Relaxed crystal structures

KH2SI (Pmma), relaxed in rev-vdW-DF2:
{"group": "Pmma", "cell": {"a": 9.273, "b": 4.937, "c": 6.453}, "sites": [["K", "2a", 0, 0, 0], ["H", "4k", 0.25, 0.1998, 0.5057], ["S", "2e", 0.25, 0, 0.3587], ["I", "2f", 0.25, 0.5, 0.8637]]}

KH (Fm-3m), relaxed in rev-vdW-DF2:
{"group": "Fm-3m", "cell": {"a": 5.628}, "sites": [["K", "4a", 0, 0, 0], ["H", "4b", 0.5, 0.5, 0.5]]}

K2MgH4 (I4/mmm), relaxed in rev-vdW-DF2:
{"group": "I4/mmm", "cell": {"a": 4.003, "c": 13.473}, "sites": [["K", "4e", 0, 0, 0.3552], ["Mg", "2a", 0, 0, 0], ["H", "4c", 0, 0.5, 0], ["H", "4e", 0, 0, 0.1495]]}

KH (Pm-3m), relaxed in rev-vdW-DF2:
{"group": "Pm-3m", "cell": {"a": 3.353}, "sites": [["K", "1a", 0, 0, 0], ["H", "1b", 0.5, 0.5, 0.5]]}

K3NaH4 (Pm-3m), relaxed in rev-vdW-DF2:
{"group": "Pm-3m", "cell": {"a": 5.468}, "sites": [["Na", "1a", 0, 0, 0], ["K", "3c", 0, 0.5, 0.5], ["H", "3d", 0.5, 0, 0], ["H", "1b", 0.5, 0.5, 0.5]]}

KMgH3 (Pm-3m), relaxed in rev-vdW-DF2:
{"group": "Pm-3m", "cell": {"a": 3.993}, "sites": [["K", "1a", 0, 0, 0], ["Mg", "1b", 0.5, 0.5, 0.5], ["H", "3c", 0, 0.5, 0.5]]}

K4H3Cl (Pm-3m), relaxed in rev-vdW-DF2:
{"group": "Pm-3m", "cell": {"a": 5.922}, "sites": [["Cl", "1a", 0, 0, 0], ["H", "3c", 0, 0.5, 0.5], ["K", "3d", 0.5, 0, 0], ["K", "1b", 0.5, 0.5, 0.5]]}

KNa3H4 (Pm-3m), relaxed in rev-vdW-DF2:
{"group": "Pm-3m", "cell": {"a": 5.08}, "sites": [["K", "1a", 0, 0, 0], ["Na", "3c", 0, 0.5, 0.5], ["H", "3d", 0.5, 0, 0], ["H", "1b", 0.5, 0.5, 0.5]]}

KHS (P21/m), relaxed in rev-vdW-DF2:
{"group": "P2_1/m", "cell": {"a": 6.545, "b": 4.902, "c": 4.318, "beta": 101.66}, "sites": [["K", "2e", 0.7368, 0.25, 0.263], ["S", "2e", 0.2429, 0.25, 0.2452], ["H", "2e", 0.1015, 0.25, -0.0326]]}
